Relaxed structures: P21/c La2Si2O7(011) on P21/c LaTaO4(001)

1 cell of La2Si2O7(011) on 2 of LaTaO4(001), with [100] along [010]; the film is strained by +2.5% and −3.5% in the plane and +0.8% along its normal. The learned potential PET-MAD placed the film on the substrate, for up to three pairs of terminations. DFT then relaxed up to 6 Å on each side of the interface, with the rest of the substrate held and the rest of the film rigid, and the same atoms of each slab alone.

The interface (44 La, 164 O, 24 Si and 20 Ta atoms), relaxed in r2SCAN+rVV10:
252
Lattice="5.5612 0 0 0 15.2348 0 0 0 53.76" pbc="T T F"
O 4.674 6.213 6.685
O 4.674 13.83 6.685
La 1.226 5.047 7.063
La 1.226 12.664 7.063
O 2.657 2.759 7.245
O 2.657 10.376 7.245
O 0.158 3.07 7.544
O 0.158 10.687 7.544
O 2.252 7.516 7.622
O 2.252 15.133 7.622
Ta 1.396 1.602 7.978
Ta 1.396 9.219 7.978
Ta 4.119 6.748 8.361
Ta 4.119 14.365 8.361
O 5.136 0.768 8.486
O 5.136 8.386 8.486
O 2.813 5.225 8.751
O 2.813 12.843 8.751
O 5.516 5.518 9.006
O 5.516 13.135 9.006
La 4.088 3.267 9.236
La 4.088 10.884 9.236
O 1.989 1.871 9.716
O 1.989 9.489 9.716
O 3.739 7.113 10.501
O 3.739 14.73 10.501
La 1.544 5.932 10.803
La 1.544 13.55 10.803
O 0.052 3.439 11.09
O 0.052 11.057 11.09
O 2.677 3.899 11.354
O 2.677 11.516 11.354
O 0.508 0.638 11.684
Ta 1.48 2.319 11.67
O 0.508 8.255 11.684
Ta 1.48 9.936 11.67
O 3.252 1.579 12.293
O 3.252 9.197 12.293
Ta 4.26 7.521 12.363
Ta 4.26 15.139 12.363
O 5.469 5.933 12.607
O 5.469 13.55 12.607
O 2.836 6.33 12.846
O 2.836 13.948 12.846
La 4.29 3.959 13.158
La 4.29 11.577 13.158
O 0.921 2.684 13.495
O 0.921 10.301 13.495
O 4.64 0.298 14.289
O 4.64 7.916 14.289
La 1.271 6.64 14.626
La 1.271 14.258 14.626
O 2.725 4.269 14.938
O 2.725 11.887 14.938
O 0.092 4.666 15.177
O 0.092 12.284 15.177
Ta 1.301 3.078 15.421
Ta 1.301 10.696 15.421
O 2.31 1.403 15.491
O 2.31 9.02 15.491
O 5.09 2.352 16.115
O 5.09 9.969 16.115
Ta 4.082 0.676 16.185
Ta 4.082 8.294 16.185
O 2.873 6.706 16.429
O 2.873 14.323 16.429
O 5.506 7.103 16.668
O 5.506 14.72 16.668
La 4.052 4.732 16.98
La 4.052 12.349 16.98
O 1.86 3.456 17.317
O 1.86 11.074 17.317
O 3.702 1.071 18.111
O 3.702 8.688 18.111
La 1.509 7.413 18.448
La 1.509 15.03 18.448
O 0.056 5.042 18.76
O 0.056 12.659 18.76
O 2.689 5.439 18.999
O 2.689 13.056 18.999
Ta 1.479 3.851 19.243
Ta 1.479 11.468 19.243
O 0.471 2.175 19.313
O 0.471 9.793 19.313
O 3.267 3.121 19.93
O 3.269 10.753 19.933
Ta 4.262 1.458 19.99
Ta 4.249 9.064 20
O 5.461 7.486 20.29
O 5.489 15.115 20.272
O 2.85 0.268 20.493
O 2.811 7.918 20.483
La 4.311 5.478 20.819
La 4.304 13.127 20.774
O 0.92 4.215 21.132
O 0.911 11.822 21.119
O 4.643 1.867 21.95
O 4.591 9.461 21.966
La 1.288 0.579 22.276
La 1.273 8.094 22.335
O 2.69 5.838 22.465
O 2.758 13.406 22.531
O 0.029 13.8 22.831
O 0.044 6.131 22.926
Ta 1.304 12.33 23.041
O 2.333 2.899 23.116
Ta 1.386 4.638 23.117
O 2.228 10.546 23.339
Ta 4.106 2.188 23.811
Ta 4.048 9.707 23.819
O 5.083 11.43 23.876
O 5.163 3.803 23.981
O 2.95 8.139 24.038
O 2.945 0.494 24.111
O 5.528 1.007 24.301
O 5.518 8.604 24.338
O 2.049 5.157 24.84
O 1.752 12.762 24.85
La 4.054 13.581 24.768
La 4.23 6.427 24.86
O 3.35 2.586 25.742
La 1.099 10.41 25.766
O 3.843 10.025 25.915
La 1.527 0.755 26.024
O 5.237 14.681 26.698
O 0.183 2.458 26.948
O 1.593 8.648 26.935
La 1.496 4.439 26.997
O 0.107 6.417 26.986
O 5.077 11.843 27.14
O 2.704 14.227 27.109
Si 4.165 2.554 27.177
Si 3.823 10.838 27.372
O 2.366 11.496 27.425
Si 1.248 7.351 27.751
Si 4.031 14.876 27.766
O 3.589 1.221 27.922
O 3.644 3.837 27.971
O 2.545 6.373 27.971
La 1.055 12.955 28.67
O 4.013 10.155 28.885
O 0.688 4.387 29.221
O 0.71 7.824 29.234
O 4.514 14.283 29.154
La 3.931 5.351 29.773
O 1.215 1.872 30.138
Si 3.829 10.986 30.306
O 2.62 12.074 30.261
O 1.576 14.514 30.425
Si 1.05 3.461 30.485
O 5.207 11.829 30.615
Si 1.001 7.628 30.799
Si 1.243 0.644 31.206
O 2.435 3.989 31.184
O 2.435 6.93 31.196
O 5.344 6.614 31.288
La 3.882 14.009 31.316
O 5.364 3.68 31.504
O 3.399 10.167 31.653
O 0.72 8.886 31.774
O 5.434 0.555 32.089
O 2.477 0.727 32.303
La 1.167 11.098 32.469
La 3.998 8.231 32.645
La 1.104 5.399 32.919
La 3.935 2.531 33.096
O 2.624 12.898 33.262
O 5.229 13.071 33.472
O 4.374 4.745 33.784
O 1.706 3.464 33.912
O 5.299 9.951 34.061
La 1.218 14.851 34.253
O 2.666 6.701 34.369
O 2.694 9.641 34.414
Si 3.857 13 34.36
O 5.292 6.976 34.478
Si 4.047 5.945 34.801
O 5.471 1.761 34.88
Si 4.067 10.208 35.091
Si 1.279 2.593 35.195
O 3.53 14.343 35.167
O 2.533 1.574 35.334
O 3.875 11.784 35.419
La 1.168 8.369 35.891
O 4.035 5.477 36.351
O 4.497 9.452 36.443
O 0.641 14.737 36.463
O 1.092 3.472 36.55
La 3.963 0.581 37.009
O 1.257 12.402 37.486
O 2.603 7.382 37.57
Si 3.853 6.357 37.706
O 1.606 9.844 37.73
Si 1.066 13.978 37.814
O 5.224 7.188 38.019
Si 1.083 3.005 38.1
O 5.4 1.971 38.423
O 2.465 2.252 38.534
Si 1.274 11.183 38.542
O 2.44 14.543 38.491
La 3.911 9.33 38.654
O 5.393 14.236 38.842
O 3.428 5.488 38.991
O 0.75 4.207 39.113
O 5.464 11.111 39.427
O 2.506 11.283 39.641
La 1.196 6.42 39.807
La 4.028 3.553 39.983
La 1.134 0.72 40.258
La 3.964 13.087 40.434
O 2.653 8.219 40.6
O 5.259 8.392 40.811
O 4.404 0.066 41.122
O 1.735 14.021 41.251
O 5.328 5.272 41.399
La 1.248 10.172 41.591
O 2.695 2.023 41.707
Si 3.887 8.321 41.698
O 5.321 2.297 41.816
O 2.724 4.962 41.752
Si 4.076 1.261 42.135
O 5.542 12.344 42.289
Si 4.088 5.549 42.415
O 3.637 9.726 42.412
O 2.594 12.114 42.589
Si 1.366 13.18 42.576
O 3.886 7.127 42.76
La 1.169 3.566 43.332
O 4.129 0.729 43.654
O 4.508 4.859 43.806
O 0.81 10.065 43.883
O 1.322 14.033 43.963
La 4.125 11.223 44.212
O 1.228 7.65 44.79
O 2.741 2.634 44.878
Si 4.015 1.635 45.008
O 1.628 5.065 45.139
O 5.266 2.65 45.2
Si 1.299 9.243 45.168
Si 1.353 13.41 45.5
O 2.851 9.542 45.608
O 0.013 12.467 45.577
O 2.805 12.707 45.702
La 3.868 4.495 45.886
Si 1.261 6.439 45.879
O 3.866 0.644 46.267
O 0.266 9.479 46.408
O 5.364 6.407 46.618
O 1.052 14.415 46.727
O 2.502 6.668 46.925
La 4.358 13.966 46.989
La 4.081 8.301 47.087

The strained slab of P21/c La2Si2O7(011) alone (24 La, 84 O and 24 Si atoms), relaxed in r2SCAN+rVV10:
132
Lattice="5.5612 0 0 0 15.2348 0 0 0 34.56" pbc="T T F"
La 1.032 0.693 6.691
O 2.625 2.333 6.756
La 0.779 10.225 6.779
O 4.066 9.77 6.999
O 5.309 2.611 7.057
O 4.825 14.713 7.279
O 1.294 8.287 7.442
Si 3.857 2.556 7.814
La 1.248 4.48 7.858
O 2.328 11.496 8.033
O 2.262 14.654 8.136
Si 3.772 10.773 8.235
O 5.109 11.719 8.158
O 5.439 6.315 8.528
Si 3.823 14.963 8.542
O 3.486 3.918 8.571
Si 1.127 7.332 8.728
O 3.91 1.331 8.887
O 2.394 6.333 8.895
La 1.005 12.963 9.542
O 3.805 10.144 9.769
O 4.33 14.162 9.839
O 0.567 4.053 9.912
O 0.993 8.253 10.073
La 3.956 5.386 10.43
O 1.248 1.812 10.981
O 2.548 12.085 11.132
Si 3.768 11.012 11.151
Si 1.027 3.395 11.308
O 5.153 11.854 11.429
O 1.492 14.44 11.353
Si 1.057 7.708 11.595
O 2.385 4.031 11.934
O 5.391 6.657 11.926
O 2.435 6.947 12.028
Si 1.24 0.619 12.059
La 3.881 14.025 12.148
O 5.364 3.696 12.335
O 3.399 10.183 12.485
O 0.72 8.902 12.606
O 5.434 0.572 12.921
O 2.476 0.744 13.135
La 1.166 11.115 13.301
La 3.998 8.248 13.477
La 1.104 5.415 13.751
La 3.934 2.547 13.928
O 2.624 12.914 14.094
O 5.229 13.087 14.304
O 4.374 4.761 14.616
O 1.705 3.481 14.744
O 5.298 9.968 14.892
La 1.218 14.867 15.085
O 2.666 6.718 15.201
O 2.694 9.657 15.246
Si 3.857 13.016 15.191
O 5.292 6.992 15.31
Si 4.046 5.961 15.632
O 5.471 1.778 15.712
Si 4.067 10.225 15.923
Si 1.279 2.61 16.027
O 3.529 14.36 15.999
O 2.533 1.591 16.165
O 3.874 11.801 16.251
La 1.167 8.386 16.723
O 4.035 5.494 17.183
O 4.496 9.468 17.274
O 0.64 14.753 17.295
O 1.091 3.488 17.382
La 3.963 0.598 17.841
O 1.257 12.419 18.318
O 2.602 7.398 18.402
Si 3.853 6.374 18.538
O 1.606 9.86 18.561
Si 1.065 13.995 18.646
Si 1.083 3.022 18.932
O 5.224 7.204 18.85
O 5.4 1.987 19.254
O 2.44 14.56 19.323
O 2.465 2.268 19.366
Si 1.274 11.199 19.374
La 3.911 9.347 19.486
O 5.393 14.252 19.674
O 3.428 5.505 19.823
O 0.749 4.223 19.944
O 5.463 11.128 20.259
O 2.506 11.3 20.473
La 1.196 6.436 20.639
La 4.028 3.569 20.815
La 1.133 0.737 21.089
La 3.964 13.103 21.266
O 2.653 8.236 21.432
O 5.258 8.409 21.642
O 4.404 0.083 21.954
O 1.735 14.037 22.082
O 5.328 5.289 22.231
La 1.248 10.189 22.423
O 2.695 2.039 22.539
Si 3.887 8.338 22.529
O 5.321 2.313 22.648
O 2.723 4.979 22.584
Si 4.075 1.278 22.967
O 5.542 12.361 23.12
Si 4.088 5.565 23.246
O 3.636 9.743 23.244
O 2.594 12.131 23.421
Si 1.366 13.196 23.408
O 3.885 7.143 23.591
La 1.169 3.582 24.164
O 4.128 0.746 24.486
O 4.508 4.876 24.638
O 0.81 10.082 24.715
O 1.321 14.05 24.794
La 4.125 11.239 25.044
O 1.228 7.667 25.622
O 2.74 2.651 25.71
Si 4.014 1.651 25.84
O 5.265 2.666 26.032
O 1.628 5.082 25.971
Si 1.299 9.26 26
Si 1.353 13.427 26.332
O 2.851 9.559 26.44
O 0.012 12.484 26.408
O 2.805 12.724 26.534
La 3.868 4.511 26.718
Si 1.261 6.455 26.71
O 3.865 0.661 27.098
O 0.266 9.496 27.24
O 5.364 6.423 27.45
O 1.052 14.431 27.559
O 2.502 6.685 27.757
La 4.358 13.983 27.821
La 4.081 8.317 27.919
